Relaxed surfaces of Hg2GeSiP4 (I-4)

Miller indices refer to the conventional cell with roughly a = 5.7 Å, c = 10.8 Å. A slab's termination, or an adsorbate's site, needn't be the most stable one. Unless it was free, the lattice is the bulk crystal's, which may come from another functional.

A (121) slab (8 Ge, 16 Hg, 32 P and 8 Si atoms), relaxed in r2SCAN+rVV10 with the first 24 atoms held:
64
Lattice="6.6884 0 0 0.5247 10.43 0 0 0 33.6439" pbc="T T F"
P 1.412 6.209 13.363
Hg 5.749 5.275 13.617
P 0.493 9.758 13.735
Hg 4.809 9.009 14.234
P 5.489 2.895 14.474
Si 3.344 2.313 14.851
P 4.628 6.744 15.365
Ge 2.404 6.046 15.468
P 3.292 0.284 15.831
Hg 1.465 9.78 16.085
P 2.373 3.833 16.203
Hg 6.688 3.084 16.702
P 1.204 7.399 16.942
Si 5.749 6.817 17.319
P 6.507 0.819 17.833
Ge 4.284 0.121 17.936
P 5.696 4.789 18.299
Hg 3.344 3.855 18.553
P 4.777 8.337 18.67
Hg 2.404 7.588 19.17
P 3.084 1.474 19.41
Si 0.94 0.892 19.787
P 2.223 5.323 20.301
Ge 6.688 4.626 20.404
P 5.217 0.888 7.33
Ge 2.214 2.79 7.686
P 4.669 3.003 7.864
P 4.17 7.766 8.274
Si 4.176 10.044 8.279
Hg 1.975 6.631 8.881
P 2.044 0.835 9.039
Hg 6.967 10.279 9.328
P 1.238 4.267 9.364
Si 5.767 3.639 9.808
P 7.085 8.08 10.433
Ge 4.852 7.399 10.499
P 5.693 1.73 10.986
Hg 3.327 0.816 11.229
P 4.775 5.168 11.194
Hg 2.333 4.51 11.623
P 3.656 8.787 12.004
Si 1.502 8.249 12.392
P 2.203 2.302 12.932
Ge 6.702 1.543 13.023
P 1.39 9.28 20.735
Hg 5.723 8.301 21.012
P 6.632 2.411 21.152
Hg 4.243 1.588 21.63
P 5.538 5.955 21.976
Si 3.382 5.366 22.223
Ge 2.427 9.087 22.782
P 4.669 9.787 22.826
P 3.31 3.362 23.3
Hg 0.829 2.682 23.483
P 2.239 6.846 23.524
P 0.612 0.048 24.155
Hg 6.579 6.136 24.385
Si 5.792 9.769 24.829
Ge 4.858 2.97 24.977
Hg 3.84 7.282 25.269
P 6.754 3.918 25.597
Hg 2.353 0.49 25.732
P 5.945 7.977 26.149
P 4.637 1.036 26.263

A (121) slab (8 Ge, 16 Hg, 32 P and 8 Si atoms), relaxed in r2SCAN+rVV10 with the first 24 atoms held:
64
Lattice="6.6884 0 0 0.5247 10.43 0 0 0 33.3694" pbc="T T F"
Hg 6.688 3.084 13.343
P 1.204 7.399 13.582
Si 5.749 6.817 13.96
P 6.507 0.819 14.474
Ge 4.284 0.121 14.577
P 5.696 4.789 14.94
Hg 3.344 3.855 15.194
P 4.777 8.337 15.311
Hg 2.404 7.588 15.811
P 3.084 1.474 16.05
Si 0.94 0.892 16.428
P 2.223 5.323 16.942
Ge 6.688 4.626 17.045
P 1.412 9.293 17.408
Hg 5.749 8.359 17.662
P 6.657 2.412 17.779
Hg 4.284 1.663 18.279
P 5.489 5.978 18.518
Si 3.344 5.396 18.896
P 4.628 9.828 19.41
Ge 2.404 9.13 19.513
P 3.292 3.368 19.876
Hg 0.94 2.434 20.13
P 2.373 6.916 20.247
P 6.075 0.553 7.328
P 6.87 8.751 7.267
P 5.047 5.307 7.538
Ge 4.96 7.513 7.848
Hg 3.798 0.95 8.183
Hg 2.892 4.869 8.617
P 3.468 8.955 8.694
Si 1.387 8.303 9.176
P 2.206 2.363 9.415
Ge 6.737 1.27 9.545
P 1.318 6.203 9.99
Hg 5.676 5.175 10.169
P 0.552 9.704 10.662
Hg 4.819 9.005 10.936
P 5.548 2.794 10.973
Si 3.357 2.344 11.404
P 4.628 6.708 11.961
Ge 2.38 6.052 12.106
P 3.326 0.335 12.448
P 2.391 3.828 12.794
Hg 1.606 9.791 12.932
Hg 6.686 6.192 20.786
P 0.717 0.061 21.031
Si 5.756 9.94 21.388
P 6.503 3.929 21.869
Ge 4.311 3.136 21.966
P 5.734 7.903 22.345
Hg 3.368 7.044 22.565
P 4.335 0.984 22.816
Hg 1.864 0.437 23.35
P 2.985 4.562 23.287
Si 0.876 3.949 23.892
P 2.276 8.393 24.342
Ge 6.697 7.802 24.498
Hg 4.692 4.926 24.934
P 1.16 2.141 25.133
Hg 5.831 0.784 25.245
P 6.953 5.595 25.397
P 5.463 9.05 26.066
Si 3.238 9.395 26.084

A (211) slab (16 Ge, 32 Hg, 64 P and 16 Si atoms), relaxed in r2SCAN+rVV10 with the first 48 atoms held:
128
Lattice="10.4432 0 0 0.6721 13.3599 0 0 0 33.8835" pbc="T T F"
Si 2.478 5.631 13.434
Si 2.814 12.311 13.434
P 2.927 1.059 13.581
P 3.263 7.739 13.581
Ge 8.903 0.077 14.051
Ge 9.239 6.757 14.051
P 9.579 2.27 14.474
P 9.915 8.95 14.474
Hg 5.222 1.204 14.668
Hg 5.558 7.884 14.668
P 6.177 3.511 15.152
P 6.513 10.191 15.152
Hg 1.54 2.33 15.285
Hg 1.876 9.01 15.285
P 2.54 4.656 15.465
P 2.876 11.335 15.465
Si 8.301 3.456 15.902
Si 8.637 10.136 15.902
P 9.086 5.564 16.049
P 9.422 12.244 16.049
Ge 4.62 4.582 16.519
Ge 4.956 11.262 16.519
P 4.959 0.095 16.942
P 5.295 6.775 16.942
Hg 0.938 5.709 17.136
Hg 1.274 12.389 17.136
P 1.557 1.336 17.62
P 1.893 8.016 17.62
Hg 7.363 0.155 17.753
Hg 7.699 6.835 17.753
P 8.364 2.481 17.932
P 8.7 9.16 17.932
Si 3.682 1.281 18.37
Si 4.018 7.961 18.37
P 4.466 3.389 18.517
P 4.802 10.069 18.517
Ge 10.443 2.407 18.987
Ge 10.779 9.087 18.987
P 0.676 4.6 19.41
P 1.012 11.28 19.41
Hg 6.761 3.534 19.604
Hg 7.098 10.214 19.604
P 7.717 5.841 20.088
P 8.053 12.521 20.088
Hg 3.08 4.66 20.221
Hg 3.416 11.34 20.221
P 3.744 0.305 20.4
P 4.08 6.985 20.4
P 2.2 8.042 7.268
P 9.65 10.187 7.472
P 9.408 3.923 7.636
P 5.983 11.077 7.608
P 5.707 4.748 7.759
Hg 4.501 9.061 7.858
Hg 8.791 8.029 8.03
P 1.999 11.9 8.2
Hg 8.874 1.617 8.269
Si 1.232 9.798 8.51
Hg 4.97 2.636 8.595
P 2.104 6.145 8.578
Si 0.767 4.366 8.915
Ge 7.888 10.98 8.908
Ge 7.583 4.48 9.084
Hg 4.301 11.971 9.274
P 8.662 13.151 9.603
Hg 4.34 5.54 9.802
P 8.372 6.52 9.84
P 1.112 2.487 10.178
P 5.002 7.942 10.237
Hg 0.879 12.718 10.213
P 4.53 0.953 10.264
Hg 0.539 6.626 10.539
P 1.261 9.003 10.646
Si 6.706 1.047 10.987
P 7.538 3.162 11.067
Si 7.06 7.893 11.072
P 7.877 9.982 11.084
Ge 3.035 2.275 11.563
Ge 3.401 8.948 11.603
P 4.019 11.183 11.887
P 3.791 4.445 12.012
Hg 9.899 3.125 12.069
Hg 10.101 10.123 12.245
P 0.697 12.419 12.677
Hg 6.22 4.465 12.809
P 0.328 5.537 12.756
Hg 6.367 11.164 12.775
P 6.805 0.108 13.022
P 7.151 6.819 13.044
Si 10.177 12.491 20.796
Si 9.83 5.732 20.857
P 10.26 1.24 21.019
P 10.653 7.848 20.977
Ge 5.841 0.272 21.465
Ge 6.16 6.871 21.486
P 6.497 2.473 21.911
P 6.707 9.138 21.883
Hg 2.134 1.369 22.074
Hg 2.513 8.059 22.074
P 3.102 3.68 22.525
Hg 9.12 9.083 22.532
P 3.359 10.392 22.654
Hg 8.877 2.583 22.784
P 10.16 11.43 22.757
P 9.864 4.925 22.928
Si 5.198 3.69 23.359
Si 5.498 10.351 23.405
P 6.294 5.66 23.464
P 6.254 12.479 23.514
Ge 1.534 4.742 23.88
Ge 1.705 11.462 23.931
P 2.343 6.909 24.443
Hg 8.589 12.52 24.437
P 1.747 0.288 24.463
Hg 4.997 7.322 24.75
Hg 4.237 0.879 24.845
P 9.026 7.416 24.802
Si 0.628 8.153 25.013
Si 0.266 1.84 25.119
P 8.58 1.456 25.163
P 5.104 3.084 25.501
Ge 8.054 9.355 25.543
P 5.721 9.604 25.542
Hg 8.777 4.748 25.787
P 1.017 3.731 25.899
P 0.988 10.183 25.898
P 9.413 10.938 26.394
Ge 7.22 2.832 26.632

A (101) slab (6 Ge, 12 Hg, 24 P and 6 Si atoms), relaxed in r2SCAN+rVV10 with the first 20 atoms held:
48
Lattice="6.6884 0 0 1.8797 10.2726 0 0 0 28.503" pbc="T T F"
P 6.195 4.698 11.41
P 3.791 9.834 11.41
Hg 5.224 2.445 12.081
Hg 2.82 7.582 12.081
P 2.872 2.948 12.909
P 7.156 8.084 12.909
Ge 1.88 0.88 13.334
Ge 6.164 6.016 13.334
P 6.345 1.172 13.977
P 3.94 6.308 13.977
Si 2.82 4.451 14.587
Si 7.104 9.587 14.587
P 7.364 4.974 15.042
P 4.959 10.111 15.042
Hg 6.164 2.885 15.84
Hg 3.759 8.022 15.84
P 3.791 3.573 16.422
P 8.075 8.709 16.422
Hg 2.82 1.32 17.093
Hg 7.104 6.456 17.093
P 4.98 4.274 7.72
P 2.58 9.415 7.723
Hg 7.235 3.453 7.875
Hg 4.837 8.599 7.872
Ge 4.354 1.902 8.011
Ge 1.951 7.05 8.018
P 2.234 2.233 9.075
P 6.517 7.368 9.071
Si 0.9 0.445 9.581
Si 5.186 5.576 9.576
P 5.474 1.076 9.987
P 3.073 6.212 9.984
Hg 1.946 4.134 10.856
Hg 6.234 9.268 10.855
P 4.737 6.91 17.728
P 0.4 1.887 17.985
Ge 3.819 4.908 18.33
Ge 8.126 10.005 18.436
P 1.63 5.218 18.944
P 5.821 10.057 19.054
Si 4.657 8.102 19.576
Si 7.148 3.45 19.673
P 2.671 9.045 20.231
P 5.094 4.426 20.269
Hg 7.732 7.203 20.533
Hg 2.942 1.433 20.557
P 5.402 6.52 21.132
P 1.402 2.926 21.601

A (103) slab (8 Ge, 16 Hg, 32 P and 8 Si atoms), relaxed in r2SCAN+rVV10 with the first 22 atoms held:
64
Lattice="10.4432 0 0 3.0798 10.9163 0 0 0 26.2215" pbc="T T F"
P 4.101 0.535 11.178
P 5.641 5.993 11.178
Hg 7.027 3.91 11.601
Hg 8.567 9.368 11.601
P 9.431 4.669 11.892
P 10.971 10.127 11.892
Si 10.709 2.871 12.356
Si 12.249 8.329 12.356
P 2.39 3.526 12.725
P 3.93 8.984 12.725
Ge 3.948 1.833 13.111
Ge 5.487 7.291 13.111
P 6.027 2.755 13.627
P 7.567 8.213 13.627
Hg 7.629 0.794 13.866
Hg 9.169 6.252 13.866
P 9.924 1.838 14.199
P 11.464 7.297 14.199
Hg 2.408 5.213 14.621
Hg 3.948 10.671 14.621
P 3.272 0.514 14.913
P 4.812 5.972 14.913
P 4.722 0.311 7.634
P 5.654 5.174 7.781
P 10.338 5.017 7.912
Ge 5.541 10.892 7.937
P 11.812 10.402 7.964
Hg 7.953 4.278 8.057
Hg 9.51 9.471 8.28
P 4.1 3.746 8.587
P 5.112 8.68 8.652
Hg 11.032 2.968 8.945
Hg 2.592 8.484 8.903
Si 4.985 1.737 9.33
Si 6.326 6.855 9.263
P 7.132 2.273 9.688
P 8.45 7.641 9.658
Ge 8.552 0.488 10.028
Ge 10.077 6.003 10.027
P 12.191 6.856 10.636
P 10.675 1.315 10.701
Hg 3.337 4.809 10.702
Hg 4.982 10.216 10.751
Si 5.99 4.173 15.436
Si 7.58 9.585 15.371
P 9.757 10.188 15.712
P 8.16 4.846 15.798
Ge 9.705 3.14 16.118
Ge 11.402 8.546 16.16
P 1.468 3.733 16.515
P 3.088 9.41 16.685
Hg 3.426 2.015 16.924
Hg 4.774 7.453 17.045
Hg 8.702 6.777 17.327
P 6.956 8.662 17.317
Hg 7.273 0.851 17.451
P 5.175 3.677 17.548
Si 1.995 5.515 17.608
Si 0.302 0.287 17.902
P 11.067 7.222 18.082
P 9.303 1.989 18.176
P 4.055 5.423 18.427
Ge 7.255 10.621 18.694
P 2.127 0.774 18.982

A (215) slab (7 Ge, 14 Hg, 28 P and 7 Si atoms), relaxed in r2SCAN+rVV10 with the first 19 atoms held:
56
Lattice="10.4432 0 0 -2.7437 10.0763 0 0 0 25.2526" pbc="T T F"
Hg 0.602 9.116 10.82
P 5.015 4.789 10.937
Hg 2.744 5.883 11.229
P 6.914 1.681 11.491
Si 4.886 2.651 11.638
P 6.496 8.759 11.978
Ge 4.284 9.494 12.047
P 8.816 5.451 12.147
Hg 6.425 6.262 12.456
P 0.395 1.935 12.573
Hg 8.567 3.029 12.865
P -0.449 8.903 13.127
Si -2.478 9.873 13.274
P 1.877 5.905 13.614
Ge -0.336 6.641 13.683
P 4.197 2.597 13.783
Hg 1.806 3.408 14.092
P 3.475 9.157 14.209
Hg 3.948 0.175 14.501
P 2.485 8.344 6.727
P 4.628 4.222 7.003
P 6.172 0.121 7.364
Ge 0.752 6.961 7.576
Hg 2.464 4.739 7.957
Hg 4.689 2.015 8.143
P 5.85 7.45 8.057
P 8.055 4.538 8.475
Si 3.89 8.337 8.512
P 0.056 1.198 8.633
Ge 5.84 5.229 8.754
P -0.721 7.654 9.198
Hg 8.324 2.204 9.392
Hg 7.207 9.016 9.472
P 0.996 4.538 9.964
Si -1.05 5.561 9.953
P 3.414 1.529 10.336
Ge 1.153 2.21 10.355
P 2.986 8.287 10.555
P 5.293 5.966 14.805
Si 3.309 7.077 14.987
P 7.753 3.006 15.243
Ge 5.541 3.702 15.356
P 7.293 9.837 15.439
Hg 7.055 7.403 15.689
Hg 7.653 0.54 15.777
P -1.167 6.23 15.893
P 0.571 3.052 16.365
Si 9.078 4.14 16.686
P 2.799 0.01 16.882
Hg 0.624 7.541 16.937
Ge 0.57 0.82 17.321
P 3.044 7.473 17.268
Si 4.721 0.862 17.361
Hg 2.697 3.562 17.362
P 5.06 3.095 17.615
P 3.653 9.567 17.778

A (305) slab (8 Ge, 16 Hg, 32 P and 8 Si atoms), relaxed in r2SCAN+rVV10 with the first 24 atoms held:
64
Lattice="5.6712 0 0 -2.8356 21.4219 0 0 0 25.1227" pbc="T T F"
Hg 0 8.025 10.613
P 4.043 6.083 10.744
Hg 0 4.142 10.967
Ge 0 0.259 11.321
P 4.219 2.085 11.323
P 1.629 19.693 11.504
P 1.452 16.019 11.715
Si 2.836 17.798 11.676
Hg 2.836 13.915 12.03
P 1.207 11.973 12.161
Hg 2.836 10.032 12.384
Ge 2.836 6.149 12.738
P 1.383 7.974 12.74
P 1.629 4.161 12.921
P 1.452 0.487 13.133
Si 2.836 2.266 13.093
Hg 0 19.804 13.447
P -1.629 17.862 13.578
Hg 0 15.921 13.801
Ge 0 12.038 14.156
P -1.452 13.864 14.157
P -1.207 10.05 14.338
P 4.288 6.376 14.55
Si 0 8.155 14.51
P 4.415 2.091 7.04
P 4.308 6.014 7.17
P 1.28 19.952 7.177
Ge -0.366 4.108 7.747
P 0.969 15.673 7.723
Si 5.203 0.231 7.917
Hg 2.26 17.798 8.033
P 1.217 11.624 8.398
P 1.487 7.893 8.453
Hg 2.481 13.897 8.543
Si 2.864 6.131 8.814
P 1.556 4.253 8.92
Ge 2.48 9.83 9.034
Hg 2.841 2.13 9.127
P 1.218 0.197 9.359
Hg 0.013 19.584 9.428
Ge 0.027 15.8 9.817
P -1.506 17.599 9.849
P -1.214 13.815 10.075
Si -0.007 11.939 10.234
P 4.321 10.121 10.338
P 4.037 2.393 14.991
Hg 0.105 4.337 14.967
Hg -0.011 0.47 15.214
P 1.446 19.801 15.549
Ge 2.811 17.897 15.573
P 1.587 15.94 15.798
Hg 2.626 9.64 15.905
P 1.597 12.176 15.931
Si 2.864 14.067 15.969
Hg 2.384 6.148 16.263
Ge 2.38 2.387 16.574
P 0.833 8.169 16.595
Si -0.351 19.987 16.746
P 1.278 4.151 17.323
Hg -0.42 16.099 17.309
P 1.522 0.426 17.398
Hg -0.164 12.862 17.417
P -1.586 18.332 17.497
P 3.665 14.23 18.073

A (102) slab (6 Ge, 12 Hg, 24 P and 6 Si atoms), relaxed in r2SCAN+rVV10 with the first 16 atoms held:
48
Lattice="5.6712 0 0 0 15.5969 0 0 0 24.1611" pbc="T T F"
P 1.452 3.736 10.963
P 1.207 15.263 11.038
Hg 2.836 1.612 11.085
Si 2.836 5.511 11.085
P 1.629 7.415 11.086
Ge 2.836 9.411 11.085
Hg 2.836 13.31 11.085
P 1.383 11.228 11.252
P 4.288 9.473 12.909
Hg 0 3.449 13.031
P 4.043 5.402 12.985
Hg 0 7.348 13.031
Si 0 11.248 13.031
P 4.464 13.151 13.032
Ge 0 15.147 13.031
P 4.219 1.368 13.198
P 1.28 7.999 6.773
P 0.962 3.733 6.937
P 1.561 11.532 6.961
P 1.244 15.247 7.262
Hg 2.292 5.791 7.469
Hg 2.511 1.929 7.603
Si 2.381 9.603 7.661
Ge 2.506 13.44 7.796
Hg 0.048 7.468 9.032
P 4.466 1.679 9.124
Ge 0.043 3.678 9.05
P 4.052 9.484 9.11
Hg 0.011 11.416 9.089
P 4.366 13.556 9.056
Si 0.015 15.404 9.122
P 4.175 5.469 9.24
P 1.219 11.207 14.914
P 1.424 15.231 14.923
P 1.625 3.283 14.99
Ge 2.842 5.245 14.992
Hg 2.837 9.266 15.019
Si 2.885 1.386 15.067
P 1.47 7.15 15.11
Hg 2.922 13.192 15.109
Si 5.331 7.21 16.306
Hg 5.327 3.149 16.507
Ge 5.226 11.055 16.489
Hg 5.173 14.89 16.622
P 4.163 5.462 16.896
P 3.765 1.33 17.1
P 4.393 9.022 17.142
P 4.114 12.738 17.4

A (233) slab (8 Ge, 16 Hg, 32 P and 8 Si atoms), relaxed in r2SCAN+rVV10 with the first 24 atoms held:
64
Lattice="10.4432 0 0 3.9476 11.4539 0 0 0 25.3092" pbc="T T F"
Hg 10.709 6.009 10.668
P 13.582 9.398 10.679
P 9.658 8.312 10.916
Hg 7.027 4.776 11.028
P 6.16 7.162 11.043
Si 3.346 3.544 11.388
P 2.657 5.688 11.474
Ge 10.107 2.311 11.748
Hg 6.425 1.078 12.108
P 9.298 4.467 12.118
P 5.375 3.381 12.356
P 1.877 2.231 12.482
Hg 6.691 11.3 12.467
Si 13.453 10.067 12.827
P 8.816 0.757 12.914
Ge 9.771 8.834 13.187
Hg 6.089 7.601 13.547
P 8.962 10.99 13.557
P 5.038 9.904 13.795
Hg 2.408 6.369 13.907
P 11.984 8.754 13.921
Si 9.169 5.136 14.267
P 8.48 7.28 14.353
Ge 5.487 3.903 14.626
P 10.842 5.008 6.686
P 10.572 8.469 7.518
P 8.496 7.695 7.771
Si 11.811 6.65 7.852
P 3.623 6.981 7.945
Hg 1.386 3.393 8.264
Hg 4.729 4.741 8.272
Ge 4.379 0.646 8.36
P 7.33 4.169 8.398
Ge 9.281 5.556 8.404
Si 7.888 2.178 9.059
P 3.551 2.746 9.273
P 10.043 1.84 9.451
P 6.467 0.636 9.564
Hg 11.356 9.739 9.592
Hg 4.754 11.001 9.65
Si 7.706 8.455 9.879
P 7.154 10.656 9.933
Ge 3.943 7.251 10.26
Hg 1.606 2.327 15.001
P 4.66 6.079 15.002
P 11.202 4.876 15.21
P 7.763 3.67 15.298
Hg 8.459 1.032 15.485
P 4.188 2.24 15.649
Si 4.927 0.062 15.76
Ge 5.069 10.473 16.078
Hg 11.725 9.169 16.628
P 10.759 1.084 16.653
Hg 8.002 8.125 16.822
P 6.776 0.01 17.005
P 7.275 10.527 17
Ge 11.449 6.134 17.112
Si 4.545 6.93 17.148
Hg 7.22 4.994 17.259
P 3.777 9.005 17.33
Hg 3.614 3.706 17.472
P 10.205 7.639 18.096
P 2.944 5.827 18.398
P 6.376 6.856 18.471

A (233) slab (8 Ge, 16 Hg, 32 P and 8 Si atoms), relaxed in r2SCAN+rVV10 with the first 24 atoms held:
64
Lattice="10.4432 0 0 3.9476 11.4539 0 0 0 25.3092" pbc="T T F"
Hg 10.709 6.009 10.668
P 13.582 9.398 10.679
P 9.658 8.312 10.916
Hg 7.027 4.776 11.028
P 6.16 7.162 11.043
Si 3.346 3.544 11.388
P 2.657 5.688 11.474
Ge 10.107 2.311 11.748
Hg 6.425 1.078 12.108
P 9.298 4.467 12.118
P 5.375 3.381 12.356
P 1.877 2.231 12.482
Hg 6.691 11.3 12.467
Si 13.453 10.067 12.827
P 8.816 0.757 12.914
Ge 9.771 8.834 13.187
Hg 6.089 7.601 13.547
P 8.962 10.99 13.557
P 5.038 9.904 13.795
Hg 2.408 6.369 13.907
P 11.984 8.754 13.921
Si 9.169 5.136 14.267
P 8.48 7.28 14.353
Ge 5.487 3.903 14.626
P 10.839 5.01 6.685
P 10.569 8.471 7.522
P 8.493 7.695 7.775
Si 11.807 6.651 7.854
P 3.62 6.983 7.944
Hg 1.386 3.395 8.26
Hg 4.728 4.744 8.27
Ge 4.374 0.647 8.356
P 7.329 4.168 8.401
Ge 9.279 5.555 8.404
Si 7.887 2.173 9.052
P 3.549 2.749 9.272
P 10.042 1.843 9.446
P 6.462 0.637 9.562
Hg 11.354 9.742 9.594
Hg 4.751 11.01 9.65
Si 7.703 8.458 9.881
P 7.151 10.658 9.933
Ge 3.943 7.252 10.26
Hg 1.58 2.337 14.992
P 4.66 6.079 15.007
P 11.196 4.888 15.226
P 7.761 3.669 15.293
Hg 8.505 1.056 15.513
P 4.182 2.234 15.635
Si 4.921 0.055 15.764
Ge 5.091 10.479 16.082
Hg 11.77 9.216 16.576
P 10.782 1.09 16.679
Hg 8.045 8.097 16.847
P 6.768 0.024 16.994
P 7.273 10.496 16.994
Ge 11.456 6.151 17.128
Si 4.549 6.918 17.16
Hg 7.227 4.998 17.25
P 3.794 8.998 17.317
Hg 3.603 3.693 17.459
P 10.257 7.714 18.09
P 2.941 5.806 18.404
P 6.372 6.844 18.481

A (114) slab (5 Ge, 10 Hg, 20 P and 5 Si atoms), relaxed in r2SCAN+rVV10 with the first 16 atoms held:
40
Lattice="8.0203 0 0 4.0102 9.6425 0 0 0 24.2713" pbc="T T F"
P 9.901 8.663 10.33
Si 6.015 6.125 10.453
Hg 10.025 6.125 10.453
P 6.14 8.374 10.523
P 8.194 2.168 11.522
Hg 4.01 9.279 11.566
Ge 8.02 9.279 11.566
P 3.837 1.96 11.661
P 5.891 5.327 12.557
Si 2.005 2.79 12.679
Hg 6.015 2.79 12.679
P 2.13 5.039 12.749
P 8.194 8.475 13.748
Ge 4.01 5.943 13.792
Hg 8.02 5.943 13.792
P 3.837 8.267 13.887
P 8.413 9.031 6.674
P 3.812 9.112 7.015
Hg 2.424 0.746 7.298
P 1.747 3.057 7.801
Hg 8 6.935 7.759
Si 5.96 0.038 8.226
P 6.006 2.265 8.182
Ge 4.638 7.895 8.593
P 4.289 5.753 9.098
Ge 7.978 2.874 9.25
Hg 3.749 2.786 9.256
P 7.835 5.23 9.498
P 1.862 2.034 14.818
Hg 5.97 9.144 14.945
Si 9.968 9.099 14.923
P 6.348 1.68 14.98
Hg 4.148 2.586 15.512
P 4.477 5.202 16.007
P 8.232 4.747 16.156
Si 6.561 6.089 16.384
Ge 8.148 2.365 16.459
Hg 10.366 6.32 16.743
P 9.219 8.468 17.047
P 7.002 8.129 17.093

A (103) slab (4 Ge, 8 Hg, 16 P and 4 Si atoms), relaxed in r2SCAN+rVV10 with the first 12 atoms held:
32
Lattice="5.6712 0 0 -2.8356 10.0508 0 0 0 25.8359" pbc="T T F"
Hg 0 1.876 10.845
P 4.043 3.801 11.178
Hg 0 5.702 11.601
P -1.383 7.809 11.892
Si 0 9.527 12.356
P 1.629 1.343 12.725
Ge 2.836 3.302 13.111
P 1.383 5.053 13.627
Hg 2.836 7.127 13.866
P 1.207 9.052 14.199
Hg 0 0.902 14.621
P 4.288 3.009 14.913
Ge 0.398 3.728 6.92
P 3.943 4.47 7.389
P -1.873 8.478 7.959
Hg -0.338 6.512 8.18
Hg 2.333 0.291 8.822
P 1.349 2.627 8.847
Si 2.843 4.213 9.321
P 1.629 6.098 9.713
Ge 2.845 8.082 10.018
P 1.364 9.855 10.575
Si 0.078 4.592 15.449
P -1.084 6.576 15.738
Ge 0.037 8.609 16.135
P 1.65 0.474 16.558
Hg 2.852 2.887 17.019
Hg 2.919 7.117 17.387
P 0.743 4.026 17.576
Si 5.462 0.51 17.655
P 1.32 8.77 18.155
P -0.673 2.518 18.436

A (110) slab (3 Ge, 6 Hg, 12 P and 3 Si atoms), relaxed in r2SCAN+rVV10 with the first 8 atoms held:
24
Lattice="6.6884 0 0 -1.8797 6.4188 0 0 0 24.4634" pbc="T T F"
P -0.888 5.459 11.08
Hg 3.344 0 11.205
Si -0.94 3.209 11.205
P 3.604 2.527 11.329
P 0.181 2.526 13.037
Hg 0 0 13.21
Ge 2.404 3.209 13.21
P 2.436 5.535 13.383
P 3.314 2.307 6.711
P -0.772 5.949 7.201
Hg 5.396 3.453 7.489
Si 3.123 0.391 7.681
P 2.584 5.658 9.01
Hg 2.441 3.075 9.067
Ge 6.67 0.014 9.187
P 0.03 2.334 9.383
P 3.385 2.254 15.089
Si 3.343 0.005 15.234
Hg 5.78 3.093 15.328
P -0.674 5.666 15.353
Ge 6.484 0.396 16.75
Hg 2.031 3.431 16.911
P 2.494 5.93 17.167
P -0.068 2.388 17.727

A (323) slab (8 Ge, 16 Hg, 32 P and 8 Si atoms), relaxed in r2SCAN+rVV10 with the first 24 atoms held:
64
Lattice="10.4432 0 0 -3.9476 11.4539 0 0 0 25.319" pbc="T T F"
Si 8.301 4.571 10.693
P 5.295 8.036 10.993
Ge 4.62 5.804 11.052
Hg 0.938 7.037 11.412
P 1.893 9.394 11.388
P -1.743 10.579 11.446
P 8.75 0.138 11.822
Hg -2.744 8.27 11.772
Si 4.018 9.502 12.132
P 4.959 1.513 12.432
Ge 0.336 10.735 12.492
P 1.557 2.871 12.827
Hg 0.602 0.514 12.852
P 8.364 4.056 12.886
Hg 7.363 1.747 13.211
P 4.466 5.069 13.261
Si 3.682 2.979 13.571
Ge 0 4.212 13.931
P 0.676 6.444 13.872
Hg 6.761 5.445 14.291
P 7.717 7.802 14.267
P 4.08 8.987 14.325
Hg 3.08 6.677 14.651
P 0.183 10 14.7
P 7.322 7.503 6.784
P 0.503 6.502 6.904
P 3.55 8.251 7.265
Hg -0.219 4.415 7.863
Hg 6.578 5.627 8.041
P -0.453 9.787 8.014
Ge -1.221 7.632 8.148
Si 2.3 6.827 8.22
P 6.977 0.686 8.26
P -3.786 11.118 8.32
Hg 5.758 8.752 8.501
P 3.026 1.703 8.712
Hg 2.045 9.853 8.7
Si -1.72 11.162 9.257
Ge 8.889 0.7 9.528
P -0.865 2.992 9.696
Hg 5.34 1.694 9.844
P 6.131 4.302 10.019
P 2.539 5.56 10.023
Hg 1.715 3.007 10.295
P -1.343 6.673 10.363
Si -0.606 7.912 15.05
Ge 6.058 9.04 15.457
P -3.721 11.317 15.475
Hg 2.645 0.326 15.627
P 7.147 1.324 15.771
P 3.761 2.528 15.776
Hg 2.473 10.355 15.757
Si 9.284 1.491 15.971
P -0.389 3.558 16.176
P 6.254 4.837 16.717
Hg 1.984 3.908 16.96
Si 4.476 6.203 17.003
Ge 5.691 2.562 17.246
Hg -1.935 5.728 17.198
Ge 1.957 7.252 17.339
P -0.374 7.646 17.28
P 5.2 8.277 17.614
P 3.19 9.138 17.891
P 2.956 5.55 18.574

A (116) slab (7 Ge, 14 Hg, 28 P and 7 Si atoms), relaxed in r2SCAN+rVV10 with the first 24 atoms held:
56
Lattice="8.0203 0 0 0 13.1676 0 0 0 24.408" pbc="T T F"
Ge 0 2.176 10.33
Hg 4.01 2.176 10.33
Si 2.005 8.76 10.33
Hg 6.015 8.76 10.33
P 5.891 11.281 10.639
P 4.183 4.679 10.716
P 7.847 4.451 10.817
P 2.13 10.965 10.78
Hg 2.005 5.096 11.961
Si 6.015 5.096 11.961
Hg 0 11.68 11.961
Ge 4.01 11.68 11.961
P 0.173 1.015 12.346
P 1.88 7.618 12.269
P 3.837 0.787 12.447
P 6.14 7.301 12.41
Si 2.005 1.432 13.591
Hg 6.015 1.432 13.591
Ge 0 8.016 13.591
Hg 4.01 8.016 13.591
P 5.891 3.954 13.899
P 2.13 3.637 14.04
P 4.183 10.518 13.976
P 7.847 10.291 14.078
P 5.798 5.633 7.084
P 4.292 12.245 7.169
Ge 0.846 9.918 7.264
P 7.765 11.904 7.347
P 2.113 5.214 7.352
Si 1.163 3.284 7.482
Hg 6.489 3.309 7.478
Hg 3.959 9.91 7.689
Hg 2.046 12.47 8.427
Hg 7.871 6.024 8.543
Ge 4.052 5.686 8.583
Si 5.986 12.384 8.642
P 1.89 1.81 9.035
P 6.123 1.439 9.147
P 0.179 8.484 9.086
P 3.843 7.99 9.211
Ge 4.082 4.249 15.261
Hg 0.021 4.263 15.277
Hg 1.97 10.848 15.295
Si 5.944 10.845 15.251
P 1.666 0.294 15.581
P 0.493 6.876 15.663
P 5.792 13.042 15.719
P 4.288 6.508 15.779
Si 2.542 7.682 16.226
Ge 7.586 1.066 16.313
Hg 3.65 1.319 16.643
Hg 6.553 7.989 16.681
P 7.06 3.036 17.341
P 2.999 9.562 17.285
P 5.218 9.935 17.285
P 4.863 3.313 17.367
